Relaxed surfaces of Co2Al4Ni3 (C2/m)

Miller indices refer to the conventional cell with roughly a = 7.0 Å, b = 12.2 Å, c = 4.9 Å, beta = 90.1°. A slab's termination, or an adsorbate's site, needn't be the most stable one. Unless it was free, the lattice is the bulk crystal's, which may come from another functional.

A (010) slab (16 Al, 8 Co and 12 Ni atoms, net moment 7.7 μB), relaxed in RPBE:
36
Lattice="5.0125 0 0 -0.186 7.16 0 0 0 24.2607" pbc="T T F"
Al -0.093 3.58 6.949
Al 1.602 1.178 7.017
Al 3.224 5.982 7.017
Ni 2.413 3.58 7.109
Ni 4.102 1.236 7.155
Ni 0.725 5.924 7.155
Co 0 0 9.061
Co 2.506 0 9.091
Co 0.742 2.372 9.094
Al 3.266 2.402 9.079
Al 1.561 4.758 9.079
Co 4.084 4.788 9.094
Al 1.595 1.177 11.068
Ni 4.113 1.218 11.121
Al -0.093 3.58 11.099
Ni 2.413 3.58 11.142
Ni 0.713 5.942 11.121
Al 3.232 5.983 11.068
Ni 2.506 0 13.119
Ni 0.806 2.362 13.139
Ni 4.02 4.798 13.139
Al 0 0 13.162
Al 3.325 2.403 13.192
Al 1.502 4.757 13.192
Al 1.654 1.178 15.182
Co 4.177 1.208 15.167
Co -0.093 3.58 15.199
Co 2.413 3.58 15.17
Co 0.649 5.952 15.167
Al 3.173 5.982 15.182
Ni 0.818 2.344 17.105
Ni 4.009 4.816 17.105
Ni 2.506 0 17.151
Al 3.317 2.402 17.244
Al 1.509 4.758 17.244
Al 0 0 17.312

A (010) slab with H added as an adsorbate (16 Al, 8 Co, 1 H and 12 Ni atoms, net moment 7.7 μB), relaxed in RPBE with the first 24 atoms held:
37
Lattice="5.0125 0 0 -0.186 7.16 0 0 0 24.2607" pbc="T T F"
Al -0.093 3.58 5.699
Al 1.602 1.178 5.767
Al 3.224 5.982 5.767
Ni 4.102 1.236 5.905
Ni 2.413 3.58 5.859
Ni 0.725 5.924 5.905
Co 0 0 7.811
Co 2.506 0 7.841
Co 0.742 2.372 7.844
Al 3.266 2.402 7.829
Al 1.561 4.758 7.829
Co 4.084 4.788 7.844
Al 1.595 1.177 9.818
Al -0.093 3.58 9.849
Al 3.232 5.983 9.818
Ni 4.113 1.218 9.871
Ni 2.413 3.58 9.892
Ni 0.713 5.942 9.871
Al 0 0 11.912
Ni 2.506 0 11.869
Ni 0.806 2.362 11.889
Al 3.325 2.403 11.942
Al 1.502 4.757 11.942
Ni 4.02 4.798 11.889
Al 1.671 1.173 13.926
Co 4.186 1.186 13.925
Co 2.403 3.578 13.93
Co 0.648 5.962 13.918
Al 3.173 5.972 13.899
Co 4.893 3.587 13.985
Ni 0.858 2.301 15.864
Al 1.4 4.707 15.931
Ni 3.9 4.888 15.915
Ni 2.352 7.093 15.929
Al 0.051 0.019 16.027
Al 3.349 2.399 15.973
H 3.386 6.116 16.931

A (010) slab with CH3 added as an adsorbate (16 Al, 1 C, 8 Co, 3 H and 12 Ni atoms, net moment 7.7 μB), relaxed in RPBE with the first 24 atoms held:
40
Lattice="5.0125 0 0 -0.186 7.16 0 0 0 24.2607" pbc="T T F"
Al -0.093 3.58 5.699
Al 1.602 1.178 5.767
Al 3.224 5.982 5.767
Ni 4.102 1.236 5.905
Ni 2.413 3.58 5.859
Ni 0.725 5.924 5.905
Co 0 0 7.811
Co 2.506 0 7.841
Co 0.742 2.372 7.844
Al 3.266 2.402 7.829
Al 1.561 4.758 7.829
Co 4.084 4.788 7.844
Al 1.595 1.177 9.818
Al -0.093 3.58 9.849
Al 3.232 5.983 9.818
Ni 4.113 1.218 9.871
Ni 2.413 3.58 9.892
Ni 0.713 5.942 9.871
Al 0 0 11.912
Ni 2.506 0 11.869
Ni 0.806 2.362 11.889
Al 3.325 2.403 11.942
Al 1.502 4.757 11.942
Ni 4.02 4.798 11.889
Al 1.677 1.169 13.922
Co 4.189 1.18 13.929
Co 2.406 3.576 13.92
Co 0.657 5.973 13.914
Al 3.19 5.958 13.919
Co 4.878 3.597 13.987
Ni 0.845 2.278 15.847
Al 3.34 2.405 15.942
Al 1.355 4.67 15.866
Ni 2.306 7.086 15.927
Al 0.019 0.003 16.024
Ni 3.856 4.89 16.002
C 3.66 6.212 17.702
H 2.707 6.673 18.027
H 3.677 5.183 18.116
H 4.459 6.76 18.236
